Relaxed structures: amorphous Si72Ti12B8P8 oxide

A learned potential made each cell by melting and quenching, and DFT then relaxed it at 0 K.

A cell of the glass, with its volume free (B3O68P3Si24Ti4), relaxed in r2SCAN+rVV10:
102
Lattice="11.5879 0 0 0 11.5879 0 0 0 11.5879" pbc="T T T"
O 0.349 11.199 0.029
O 7.02 0.241 0.44
O 4.37 4.429 0.464
B 4.257 5.788 0.567
Si 5.6 3.422 0.713
O 1.224 6.615 0.929
O 2.643 8.494 1.024
O 10.741 8.965 1.126
O 5.138 1.936 1.155
O 0.98 1.777 1.316
Si 6.027 0.65 1.631
O 4.672 6.482 1.684
O 6.474 3.994 1.948
Si 1.781 7.614 2.145
O 4.919 11.168 2.127
Si 10.786 8.661 2.727
Si 1.131 1.262 2.843
O 2.484 0.399 2.899
O 7.009 0.996 2.866
O 0.778 8.489 3.023
O 11.49 0.273 3.204
Si 4.124 6.325 3.21
O 2.55 6.67 3.209
O 10.12 7.238 3.239
Si 3.801 11.182 3.315
Si 5.955 4.258 3.469
O 4.417 4.777 3.609
O 10.215 9.895 3.613
O 3.473 9.624 3.678
O 1.172 2.586 3.765
O 11.191 4.763 3.882
O 6.823 5.515 3.983
B 10.634 11.149 4.003
Si 7.103 1.653 4.331
O 4.76 7.372 4.277
O 6.121 2.943 4.375
Si 10.404 6.094 4.388
O 8.608 2.154 4.605
O 4.387 0.315 4.658
Si 0.352 3.592 4.732
Si 4.282 8.806 4.842
O 10.15 0.1 5.166
O 9.052 5.623 5.157
O 5.571 9.704 5.245
Si 7.492 5.923 5.37
O 6.772 0.576 5.484
O 10.907 2.672 5.577
O 11.308 6.683 5.583
Si 9.71 1.591 5.658
Si 5.45 11.27 5.744
O 1.317 4.255 5.866
O 7.219 7.408 5.903
O 0.665 9.021 5.876
O 3.296 8.694 6.146
O 2.132 11.101 6.098
O 9.744 8.683 6.434
O 6.794 4.913 6.51
Si 11.195 7.982 6.501
Si 1.996 9.561 6.587
O 2.625 2.495 6.742
B 1.732 3.541 6.956
Ti 8.058 8.608 6.997
O 9.087 1.526 7.154
Ti 2.05 0.877 7.267
O 7.264 10.154 7.259
O 4.951 11.315 7.287
O 0.391 1.273 7.836
P 6.652 4.803 8.04
O 11.542 7.643 8.05
O 1.195 3.706 8.219
O 1.685 9.546 8.199
O 5.429 3.915 8.399
O 7.904 4.199 8.614
O 6.222 6.19 8.559
Ti 6.021 10.443 8.637
Ti 8.665 2.29 8.736
O 8.077 7.792 8.679
O 6.756 1.705 8.753
O 2.719 0.404 8.893
Si 0.222 2.558 8.88
O 5.729 8.584 8.91
O 10.312 3.088 8.986
Si 0.709 8.598 9.119
P 6.731 7.496 9.416
Si 5.739 2.673 9.482
O 7.376 10.656 9.779
O 4.271 2.043 9.861
P 3.669 0.616 10.053
O 1.696 7.766 10.064
O 11.196 9.328 10.058
O 4.742 11.166 10.087
O 8.837 1.251 10.236
O 0.742 2.009 10.32
O 6.769 7.19 10.834
O 6.348 3.287 10.862
Si 8.136 11.534 10.894
O 3.58 6.415 11.146
O 2.776 0.647 11.313
Si 1.143 1.009 11.508
Si 2.294 7.335 11.466
Si 10.807 10.029 11.479
O 9.337 10.655 11.499

A cell of the glass, with its volume free (B2O64P2Si24Ti4), relaxed in r2SCAN+rVV10:
96
Lattice="11.0075 0 0 0 11.0075 0 0 0 11.0075" pbc="T T T"
O 1.27 6.112 0.138
O 3.876 5.649 0.285
O 9.201 10.914 0.278
Si 7.579 10.976 0.378
O 8.007 3.984 0.524
O 9.743 8.295 0.561
O 0.567 10.044 0.815
Si 9.259 5.003 0.894
Ti 4.054 8.652 0.857
Si 1.178 0.516 0.982
O 7.072 1.319 1.137
O 10.501 4.029 1.148
Si 2.56 6.067 1.14
Si 10.014 9.778 1.119
O 7.365 9.653 1.299
O 0.017 1.528 1.409
O 4.862 10.173 1.488
O 2.738 7.608 1.622
O 2.438 0.523 1.925
O 5.432 7.859 1.982
Si 10.428 2.787 2.202
O 2.381 4.903 2.223
O 9.31 6.044 2.205
Si 6.073 9.318 2.205
Si 7.27 2.32 2.414
O 6.181 3.549 2.377
O 8.861 2.621 2.618
O 9.824 9.877 2.729
O 3.031 2.481 3.435
B 5.792 4.391 3.408
O 0.337 3.032 3.477
Si 2.959 4.085 3.521
O 10.856 7.683 3.54
P 9.936 6.434 3.592
O 6.436 9.717 3.728
Ti 2.588 0.724 3.772
O 6.828 1.637 3.819
O 4.498 4.623 3.764
O 4.199 0.03 3.936
Si 10.868 9.386 3.89
O 1.212 10.242 3.912
O 6.819 5.008 4.101
O 10.615 5.262 4.211
O 8.687 6.876 4.395
B 0.55 3.975 4.538
O 1.881 4.443 4.681
Si 5.35 10.321 4.771
Si 7.485 6.023 5.148
O 8.713 0.685 5.31
Si 7.237 1.328 5.336
O 10.16 9.497 5.358
O 4.679 9.12 5.579
O 6.469 7.121 5.699
O 6.117 0.265 5.848
O 2.616 1.096 5.782
O 0.005 3.416 5.753
Si 9.632 10.742 6.239
O 8.235 5.221 6.336
O 7.247 2.588 6.358
Si 5.35 7.98 6.475
O 10.87 0.726 6.687
O 4.063 7.043 6.741
Si 10.968 2.327 6.891
Si 2.884 1.395 7.272
Ti 8.264 3.716 7.335
O 2.854 4.731 7.407
O 8.733 10.222 7.489
O 1.504 2.474 7.736
O 6.076 8.705 7.739
O 4.177 2.21 7.882
O 9.778 2.815 7.858
Si 3.513 6.132 7.907
O 2.708 0.134 8.334
Si 1.998 3.909 8.501
Ti 7.464 9.507 8.587
O 4.777 5.759 8.839
O 2.377 6.87 8.811
O 7.561 4.155 8.9
O 0.754 4.807 8.969
O 10.872 7.388 9.281
O 8.319 8.137 9.37
Si 4.324 2.56 9.507
Si 1.046 6.329 9.568
O 2.954 3.431 9.726
P 2.914 0.14 9.885
O 6.996 10.741 9.879
O 4.128 1.07 10.189
O 5.624 3.194 10.187
Si 9.533 7.487 10.203
O 1.67 0.886 10.433
Si 6.891 4.238 10.36
Si 4.992 6.329 10.35
O 4.892 7.923 10.385
O 3.077 9.794 10.442
O 9.289 5.943 10.61
O 6.423 5.726 10.754

A cell of the glass, with its volume free (B3O68P3Si24Ti4), relaxed in r2SCAN+rVV10:
102
Lattice="11.4172 0 0 0 11.4172 0 0 0 11.4172" pbc="T T T"
O 4.196 10.916 0.132
O 9.285 2.916 0.237
O 0.206 7.57 0.168
O 11.376 1.207 0.348
O 5.593 6.358 0.442
O 7.947 5.117 0.542
O 10.577 5.162 0.649
Si 0.494 6.04 0.656
Si 4.645 7.626 0.725
Si 0.708 9.007 0.72
Si 4.443 2.786 0.938
O 5.698 3.788 0.887
O 10.89 10.011 0.943
O 7.086 11.006 0.9
Si 9.26 4.311 1.021
Si 6.448 5.198 1.115
O 5.503 8.855 1.317
Si 11.225 0.084 1.5
Ti 5.365 10.653 1.549
O 3.523 7.197 1.842
O 4.854 1.44 1.869
O 3.374 3.258 2.107
O 1.123 6.1 2.158
O 1.402 8.713 2.189
O 1.186 -0.001 2.306
O 9.988 0.564 2.414
O 9.152 3.996 2.591
Si 2.111 7.302 2.589
O 6.656 5.597 2.686
O 3.766 10.304 2.742
Si 4.002 2.144 3.171
O 6.183 11.132 3.389
Ti 2.402 10.896 3.543
O 2.953 1.192 3.917
B 9.317 3.584 3.866
Si 9.677 0.774 3.958
P 6.198 5.927 4.124
O 9.128 2.261 4.237
O 5.012 2.866 4.181
O 4.658 5.7 4.195
O 2.061 7.339 4.238
O 6.6 7.366 4.415
O 8.533 11.107 4.362
P 7.006 10.983 4.614
O 11.059 0.456 4.789
O 9.726 4.478 4.807
O 6.702 4.876 5.096
O 1.985 9.682 5.084
O 11.287 8.358 5.157
O 8.884 7.125 5.319
P 1.421 8.303 5.272
O 6.785 9.628 5.266
Ti 4.757 4.203 5.435
O 0.239 2.918 5.504
O 6.728 0.733 5.606
Si 7.559 8.158 5.7
Si 0.149 1.391 6.021
O 3.141 3.389 6.019
Si 10.774 4.179 5.989
O 0.361 5.431 6.151
Si 9.959 8.007 6.168
O 4.209 0.925 6.269
O 8.853 9.124 6.506
O 1.628 1.087 6.593
O 1.734 7.629 6.639
Si 5.692 1.414 6.673
Si 3.015 1.931 6.734
O 5.686 3.069 6.814
O 4.737 5.601 6.917
O 6.688 7.606 6.961
O 10.397 1.244 7.127
Si 0.666 6.508 7.307
O 10.098 3.811 7.434
O 10.713 7.364 7.477
Si 5.55 6.809 7.728
O 6.076 0.853 8.134
Si 9.792 2.365 8.131
O 3.392 2.222 8.312
O 8.234 2.18 8.429
O 4.505 7.859 8.362
Ti 5.13 4.362 8.5
O 1.251 5.808 8.607
O 6.174 5.797 8.859
Si 6.844 1.827 9.175
O 3.509 9.778 9.262
O 3.609 4.878 9.391
B 4.025 8.525 9.445
O 10.537 2.129 9.529
O 6.053 3.193 9.472
O 1.578 3.283 9.727
Si 2.031 4.859 9.689
Si 2.712 2.11 9.786
O 2.263 0.586 10.025
O 6.845 1.107 10.593
Si 2.962 10.625 10.551
O 3.982 7.969 10.709
O 3.788 2.477 10.942
Si 10.039 1.667 10.984
O 9.022 0.401 11.081
O 1.653 5.445 11.134
O 1.78 9.724 11.193
B 7.667 0.331 11.363

A cell of the glass, with its volume free (B3O68P3Si24Ti4), relaxed in r2SCAN+rVV10:
102
Lattice="11.1441 0 0 0 11.1441 0 0 0 11.1441" pbc="T T T"
O 3.927 6.825 0.019
Si 9.57 7.286 0.138
O 3.901 2.06 0.209
Si 5.235 7.776 0.188
O 2.053 8.89 0.428
O 10.923 10.204 0.366
Si 2.855 5.69 0.488
O 6.028 3.876 0.553
O 6.415 6.961 0.947
O 8.971 8.601 0.91
O 9.711 6.015 1.128
O 4.688 9.012 1.11
O 6.26 0.58 1.157
O 3.689 4.652 1.391
Si 9.741 9.921 1.445
O 1.637 6.099 1.481
O 9.058 0.231 1.819
Si 5.129 4.112 1.846
Ti 3.022 9.088 1.917
Si 6.621 6.626 2.522
O 2.569 10.709 2.522
O 4.896 2.714 2.66
O 5.97 5.16 2.782
Si 9.602 6.084 2.751
Ti 5.965 0.923 2.884
O 0.258 1.089 2.856
O 8.17 6.823 2.944
Si 1.432 6.537 3.035
O 10.357 9.803 2.993
O 2.356 7.884 3.135
Si 10.032 0.284 3.185
O 10.971 6.83 3.238
O 2.67 2.014 3.26
O 5.806 7.751 3.333
Si 1.765 0.723 3.353
O 7.354 1.894 3.372
O 9.446 4.703 3.588
O 6.363 10.399 3.573
B 3.868 2.57 3.761
O 1.854 5.397 4.102
Si 6.217 8.956 4.326
O 3.602 3.801 4.412
O 4.687 1.495 4.542
O 9.332 0.786 4.554
B 2.309 4.206 4.619
O 1.511 0.16 4.848
Si 8.025 1.714 4.85
Si 8.998 4.619 5.171
O 7.469 8.46 5.216
O 4.911 9.1 5.235
O 8.339 3.168 5.432
O 1.471 3.41 5.4
O 7.975 5.839 5.466
O 6.927 1.014 5.823
Si 5.336 1.325 6.039
O 10.367 4.635 6.03
Si 1.458 10.468 6.192
Si 7.867 7.252 6.264
O 2.642 9.388 6.28
Si 0.339 3.593 6.536
O 0.076 9.7 6.493
Si 4.201 9.663 6.536
O 9.359 7.674 6.745
O 4.599 0.085 6.751
O 5.238 2.681 6.929
O 10.766 2.124 6.955
O 1.77 0.354 7.421
O 6.74 7.308 7.448
Ti 10.637 8.443 7.674
O 1.059 4.171 7.863
O 8.499 5.372 7.943
O 4.63 8.86 7.855
O 9.057 0.535 7.976
O 0.629 7.067 8.145
O 7.098 9.788 8.054
B 4.969 2.919 8.239
P 10.056 1.714 8.312
Si 6.121 8.5 8.355
O 3.954 2.132 8.794
Si 8.39 10.397 8.811
Si 1.36 0.122 8.939
O 9.573 9.32 8.928
O 9.415 2.815 8.994
O 5.64 3.842 8.989
Ti 0.817 5.508 9.042
O 0.036 1.033 9.199
O 1.032 9.692 9.265
P 8.831 5.417 9.356
O 10.312 5.137 9.748
O 2.59 0.461 9.936
O 5.918 8.188 9.925
O 5.099 0.271 9.988
O 8.644 6.867 10.004
P 3.893 1.297 10.117
O 7.022 2.042 10.176
Si 6.634 3.595 10.26
O 7.923 4.565 10.268
O 2.137 5.228 10.258
O 7.782 10.786 10.277
Si 6.565 0.613 10.733
O 11.053 7.693 10.718
Si 0.697 9.109 10.765

A cell of the glass, with its volume free (B2O64P2Si24Ti4), relaxed in r2SCAN+rVV10:
96
Lattice="11.1078 0 0 0 11.1078 0 0 0 11.1078" pbc="T T T"
Si 0.656 1.804 0.034
Ti 2.757 7.634 0.001
O 1.216 8.552 0.075
O 9.832 10.345 0.21
Si 4.439 3.26 0.344
O 0.654 3.416 0.269
O 5.719 4.239 0.285
O 6.694 8.928 0.278
Ti 10.54 8.731 0.433
Ti 6.346 0.542 0.532
O 7.328 6.359 0.501
O 5.119 1.838 0.639
Si 10.543 4.426 0.615
O 5.035 6.863 0.622
O 3.735 9.144 0.646
Si 6.455 7.609 1.164
O 0.082 5.682 1.386
O 2.513 6.616 1.428
O 0.644 1.057 1.482
O 3.422 3.811 1.468
O 9.478 3.631 1.555
P 3.947 9.95 1.907
O 5.292 10.59 1.936
O 7.47 0.84 2.016
O 2.847 11.025 1.999
O 9.957 8.158 2.053
Si 1.327 6.028 2.362
Si 1.337 0.135 2.603
B 2.853 3.781 2.701
O 6.55 7.929 2.714
O 0.622 9.82 2.85
O 7.442 3.405 2.986
P 9.022 3.65 3.057
O 1.922 4.713 3.095
O 3.731 9.008 3.114
Si 7.656 1.756 3.287
Si 10.964 8.445 3.278
O 0.885 7.189 3.407
O 9.283 2.151 3.564
O 3.201 2.79 3.563
O 9.555 4.766 3.818
O 1.507 0.848 4.028
Si 6.544 8.235 4.313
B 3.826 8.588 4.45
O 6.881 1.276 4.604
O 10.096 8.631 4.621
Si 2.478 1.947 4.732
O 6.834 9.768 4.722
O 4.995 7.985 4.833
O 7.77 7.315 4.883
O 2.721 8.783 5.218
Si 9.231 7.622 5.542
Si 6.986 0.011 5.622
O 3.661 1.242 5.568
O 1.548 2.846 5.674
O 10.174 6.385 5.943
O 8.475 0.008 6.252
O 0.617 10.082 6.458
Si 2.076 9.396 6.608
O 5.749 0.147 6.694
Si 4.178 0.535 6.934
O 8.911 8.43 6.939
Si 0.645 2.809 7.011
O 10.736 4.059 6.994
Si 11.082 5.625 7.037
O 1.593 5.781 6.969
Ti 10.142 10.949 7.032
O 10.838 1.484 7.062
O 3.262 10.339 7.174
O 6.412 7.438 7.301
O 3.962 6.599 7.454
O 1.876 8.242 7.71
Si 2.429 6.752 7.974
Si 7.8 7.918 8.002
O 3.878 1.466 8.227
O 1.663 2.924 8.27
Si 5.231 7.014 8.322
O 10.819 6.251 8.501
O 8.271 6.537 8.722
O 9.703 10.749 8.748
O 7.392 9.159 8.949
Si 2.809 2.229 9.178
O 5.705 5.834 9.338
O 4.941 8.31 9.308
Si 9.625 6.292 9.568
O 2.515 6.583 9.596
Si 6.081 9.339 9.906
O 3.659 3.307 10.034
Si 9.349 0.315 10.205
O 5.496 10.785 10.168
O 1.974 1.349 10.291
O 10.39 1.556 10.343
O 9.702 4.942 10.445
O 9.751 7.637 10.418
O 7.835 0.757 10.484
Si 5.96 5.722 10.923

A cell of the glass, with its volume free (B3O68P3Si24Ti4), relaxed in r2SCAN+rVV10:
102
Lattice="11.7847 0 0 0 11.7847 0 0 0 11.7847" pbc="T T T"
O 6.489 10.831 0.003
O 11.691 0.897 0.112
O 2.377 1.763 0.066
O 5.936 7.122 0.119
Si 4.288 7.335 0.116
O 6.725 1.646 0.256
O 10.745 7.652 0.385
O 7.729 3.756 0.607
Si 2.421 4.944 0.714
Si 6.9 0.258 1.045
O 10.134 2.825 0.97
Si 9.179 10.28 1.037
B 3.141 2.298 1.07
O 3.297 3.645 1.123
O 10.787 10.18 1.244
O 9.575 5.459 1.295
O 1.194 8.592 1.369
Si 9.072 3.927 1.496
O 3.796 8.035 1.492
Si 11.389 8.669 1.465
O 8.463 11.686 1.454
O 8.493 9.05 1.892
O 3.738 1.482 1.967
O 1.859 5.639 2.037
Si 2.504 8.555 2.328
O 6.009 0.318 2.384
O 2.828 10.002 2.944
O 10.795 8.304 2.955
Si 4.779 1.09 3.134
O 8.939 3.707 3.08
Si 9.219 8.75 3.313
Si 1.605 6.069 3.551
O 2.098 7.628 3.6
O 0.049 5.898 3.958
O 5.237 2.313 4.074
O 9.187 10.184 4.054
O 4.085 0.095 4.18
O 8.803 7.454 4.152
O 8.44 1.412 4.368
Si 3.099 10.656 4.391
O 11.307 0.464 4.531
Si 8.553 3.03 4.487
O 2.579 5.233 4.508
Ti 9.556 0.004 4.766
Ti 10.435 6.751 4.762
O 7.247 3.815 5.019
O 1.654 11.112 5.012
O 1.557 1.867 5.219
P 0.839 0.618 5.395
O 3.827 9.662 5.43
Ti 5.651 3.231 5.594
O 9.699 3.248 5.638
O 11.152 8.115 5.658
Si 3.309 5.574 5.903
O 3.896 7.085 5.936
O 4.551 4.564 6.028
O 9.825 5.654 6.065
Si 3.407 8.519 6.477
O 9.677 11.356 6.49
O 1.792 8.569 6.603
P 9.818 4.29 6.826
O 0.367 0.304 6.867
Si 0.247 8.359 6.992
O 2.198 5.432 7.057
O 6.069 2.572 7.248
Si 10.942 11.188 7.511
O 8.454 4.296 7.595
O 10.976 4.009 7.656
O 11.426 9.67 7.708
O 0.166 7.027 7.908
O 4.026 8.783 7.964
O 8.468 1.657 8.326
Si 1.425 6.07 8.31
Ti 7.361 3.057 8.418
O 10.392 11.701 8.93
O 2.445 7.024 9.129
O 0.993 4.883 9.261
Si 3.183 8.432 9.309
Si 8.966 0.538 9.374
O 2.105 9.628 9.496
O 7.745 11.227 9.455
O 6.589 6.259 9.585
O 1.487 0.187 9.772
O 6.992 3.133 10.208
O 6.909 8.695 10.202
B 1.878 10.711 10.246
O 11.242 2.993 10.376
Si 0.045 4.497 10.471
O 4.068 8.33 10.647
Si 7.446 10.163 10.642
O 10.571 5.526 10.653
P 6.931 7.174 10.662
O 9.287 1.241 10.812
O 8.353 6.972 11.282
O 8.921 9.945 11.273
Si 1.401 0.59 11.386
Si 10.585 1.988 11.453
B 7.161 2.841 11.531
O 1.063 4.556 11.732
O 3.454 5.954 11.743
O 1.933 10.82 11.651
Si 9.807 6.4 11.777
